Relaxed surfaces of Ba2HfNbO6 (Fm-3m)

Miller indices refer to the conventional cell with roughly a = 8.3 Å. A slab's termination, or an adsorbate's site, needn't be the most stable one. Unless it was free, the lattice is the bulk crystal's, which may come from another functional.

A (100) slab (6 Ba, 3 Hf, 3 Nb and 18 O atoms), relaxed in r2SCAN+rVV10 with the first 10 atoms held:
30
Lattice="5.8345 0 0 0 5.8345 0 0 0 26.1402" pbc="T T F"
Nb 0 0 12.026
O 1.44 1.44 12.026
O 4.394 1.44 12.026
Hf 2.917 2.917 12.026
O 1.44 4.394 12.026
O 4.394 4.394 12.026
O 0 0 14.062
Ba 2.917 0 14.088
Ba 0 2.917 14.088
O 2.917 2.917 14.115
O 1.484 1.484 7.933
O 4.351 1.484 7.933
O 1.484 4.351 7.933
O 4.351 4.351 7.933
Hf 0 0 7.976
Nb 2.917 2.917 8.008
O 0 0 9.948
Ba 2.917 0 9.899
Ba 0 2.917 9.899
O 2.917 2.917 9.933
Hf 0 0 16.189
O 1.478 1.478 16.161
O 4.357 1.478 16.161
Nb 2.917 2.917 16.182
O 1.478 4.357 16.161
O 4.357 4.357 16.161
Ba 2.917 0 18.145
Ba 0 2.917 18.145
O 2.917 2.917 18.129
O 0 0 18.207

A (210) slab (12 Ba, 6 Hf, 6 Nb and 36 O atoms), relaxed in r2SCAN+rVV10:
60
Lattice="8.2512 0 0 -4.1256 9.2252 0 0 0 26.8936" pbc="T T F"
Ba 6.269 0.988 8.132
O -0.007 5.695 8.06
O -0.223 2.705 8.871
O 2.106 7.546 8.941
O 4.333 2.789 8.985
Ba 1.94 4.33 8.983
Hf -0.022 7.323 9.042
O -2.171 7.307 9.221
Nb 4.12 7.398 9.287
Ba -1.944 4.573 9.603
O 4.184 0.102 9.738
O 8.215 0.052 9.705
O 3.928 5.737 10.223
Hf 0.052 1.904 10.642
Nb 4.118 1.907 10.616
O 2.129 1.934 10.717
O 6.174 1.769 10.806
O 0.07 6.58 10.832
O -0.006 3.757 11.592
Ba -1.978 8.416 11.743
Ba 1.986 8.397 11.739
O 4.18 3.519 11.764
Hf 4.102 5.496 12.385
O -2.051 5.582 12.368
Nb 0.006 5.515 12.548
O 2.024 5.52 12.538
O 4.093 0.837 12.576
O 0.078 0.919 12.588
O 4.126 7.424 13.307
Ba 6.156 2.749 13.446
Ba 2.095 2.786 13.448
O -0.001 7.336 13.587
Nb -0.006 0.02 14.345
O -0.078 4.616 14.306
O 4.158 4.698 14.318
O 6.227 0.015 14.355
Hf 4.149 0.04 14.509
O -2.075 9.178 14.526
O 4.071 2.016 15.129
Ba -2.148 6.344 15.15
Ba 2.14 6.363 15.155
O 0.006 1.778 15.302
O 2.077 3.766 16.088
O 4.056 8.18 16.061
O 6.122 3.601 16.177
Hf -0.052 3.631 16.251
Nb 4.133 3.628 16.277
O 0.198 9.023 16.671
O 4.068 5.433 17.156
O 0.036 5.483 17.189
Ba 1.944 0.962 17.291
Nb 0.006 7.362 17.606
O -1.955 7.453 17.673
Ba 6.311 1.205 17.91
O 3.919 2.746 17.908
Hf 4.148 7.438 17.852
O 0.223 2.83 18.023
O 2.02 7.214 17.953
Ba 1.982 4.547 18.761
O 4.132 9.065 18.833

A (110) slab (8 Ba, 4 Hf, 4 Nb and 24 O atoms), relaxed in r2SCAN+rVV10:
40
Lattice="5.8345 0 0 0 8.2512 0 0 0 27.506" pbc="T T F"
O 4.226 4.126 8.197
O 1.695 0 8.278
Ba 2.838 2.101 9.24
Ba 2.838 6.15 9.24
Hf 0.168 0 9.449
O 5.781 2.092 9.39
Nb 5.609 4.126 9.394
O 5.781 6.159 9.39
O 4.166 0 10.645
O 1.529 4.126 10.726
O 1.282 0 11.045
O 4.543 4.126 11.028
Nb 2.96 0 12.279
O 2.919 2.037 12.275
Ba 5.831 2.082 12.321
Hf 2.865 4.126 12.284
O 2.919 6.215 12.275
Ba 5.831 6.17 12.321
O 4.459 0 13.605
O 1.337 4.126 13.698
O 1.58 0 13.808
O 4.293 4.126 13.901
Hf 0.053 0 15.222
Ba 2.921 2.044 15.185
O 5.833 2.089 15.231
Nb 5.791 4.126 15.227
Ba 2.921 6.207 15.185
O 5.833 6.162 15.231
O 4.209 0 16.478
O 1.636 4.126 16.461
O 1.388 0 16.78
O 4.586 4.126 16.861
Nb 3.143 0 18.112
O 2.97 2.033 18.116
Hf 2.749 4.126 18.057
O 2.97 6.218 18.116
Ba 0.079 2.025 18.266
Ba 0.079 6.227 18.266
O 1.223 4.126 19.228
O 4.525 0 19.309

A (111) slab (12 Ba, 6 Hf, 6 Nb and 36 O atoms), relaxed in r2SCAN+rVV10:
60
Lattice="5.8345 0 0 0 10.1057 0 0 0 30.0916" pbc="T T F"
Hf 0 10.095 8.165
Ba 0 3.593 8.957
Ba 2.917 8.075 9.048
O 0 8.371 9.019
O 1.461 0.818 9.073
O 4.373 0.818 9.073
O 2.917 3.269 9.214
O 1.402 5.919 9.285
O 4.432 5.919 9.285
Nb 2.917 1.75 10.215
Nb 0 6.665 10.249
O 1.462 2.501 11.443
O 4.373 2.501 11.443
Ba 2.917 5.018 11.371
Ba 0 0.005 11.549
O 2.917 0.029 11.467
O 0 5.099 11.518
O 1.425 7.637 11.465
O 4.409 7.637 11.465
Hf 2.917 8.431 12.644
Hf 0 3.355 12.663
Ba 2.917 1.698 13.838
Ba 0 6.726 13.849
O 0 1.658 13.861
O 1.477 4.203 13.882
O 4.358 4.203 13.882
O 2.917 6.708 13.858
O 1.44 9.276 13.892
O 4.394 9.276 13.892
Nb 0 0 15.046
Nb 2.917 5.053 15.046
O 1.44 0.83 16.2
O 4.394 0.83 16.2
Ba 0 3.38 16.242
O 2.917 3.398 16.234
O 1.477 5.903 16.21
O 4.358 5.903 16.21
O 0 8.448 16.231
Ba 2.917 8.408 16.254
Hf 2.917 1.675 17.447
Hf 0 6.751 17.428
Ba 0 10.101 18.542
O 1.425 2.468 18.627
O 4.409 2.468 18.627
O 0 5.007 18.573
O 1.462 7.604 18.648
O 4.373 7.604 18.648
O 2.917 10.077 18.624
Ba 2.917 5.088 18.721
Nb 0 3.441 19.843
Nb 2.917 8.356 19.876
O 1.402 4.187 20.806
O 4.432 4.187 20.806
O 2.917 6.837 20.877
Ba 2.917 2.031 21.043
O 1.461 9.288 21.018
O 4.373 9.288 21.018
O 0 1.735 21.072
Ba 0 6.513 21.135
Hf 0 0.011 21.927

A (100) slab (12 Ba, 6 Hf, 6 Nb and 36 O atoms), relaxed in r2SCAN+rVV10:
60
Lattice="5.8345 0 0 0 11.669 0 0 0 28.2291" pbc="T T F"
O 0 0.28 7.961
O 2.917 2.609 8.019
Ba 0 2.77 8.023
Ba 2.917 11.62 8.076
Nb 2.917 2.942 9.88
O 1.423 4.322 9.89
O 4.411 4.322 9.89
Hf 0 11.559 9.909
O 1.524 10.18 9.975
O 4.31 10.18 9.975
O 1.483 1.466 10.082
O 4.351 1.466 10.082
Hf 0 5.849 10.092
O 1.485 7.284 10.073
O 4.349 7.284 10.073
Nb 2.917 8.629 10.111
Ba 2.917 0.017 12.028
Ba 0 2.844 12.019
O 2.917 3.003 12.004
O 0 5.769 12.042
Ba 2.917 5.79 12.046
Ba 0 8.791 12.049
O 2.917 8.85 12.044
O 0 11.604 12.098
Nb 0 0 14.115
O 1.434 1.441 14.07
O 4.4 1.441 14.07
Hf 2.917 2.923 14.075
Nb 0 5.835 14.115
O 1.445 7.276 14.069
O 4.39 7.276 14.069
O 1.445 4.393 14.16
O 4.39 4.393 14.16
Hf 2.917 8.746 14.154
O 1.434 10.228 14.159
O 4.4 10.228 14.159
O 0 0.065 16.131
O 2.917 2.819 16.185
Ba 0 2.878 16.18
O 0 5.9 16.187
Ba 2.917 5.879 16.183
O 2.917 8.667 16.225
Ba 0 8.825 16.211
Ba 2.917 11.652 16.201
Nb 2.917 3.04 18.118
Hf 0 5.82 18.137
O 1.483 10.203 18.147
O 4.351 10.203 18.147
O 1.485 4.385 18.157
O 4.349 4.385 18.157
Hf 0 0.11 18.32
O 1.524 1.489 18.254
O 4.31 1.489 18.254
O 1.423 7.347 18.339
O 4.411 7.347 18.339
Nb 2.917 8.727 18.349
Ba 2.917 0.049 20.154
Ba 0 8.899 20.206
O 2.917 9.06 20.21
O 0 11.389 20.269
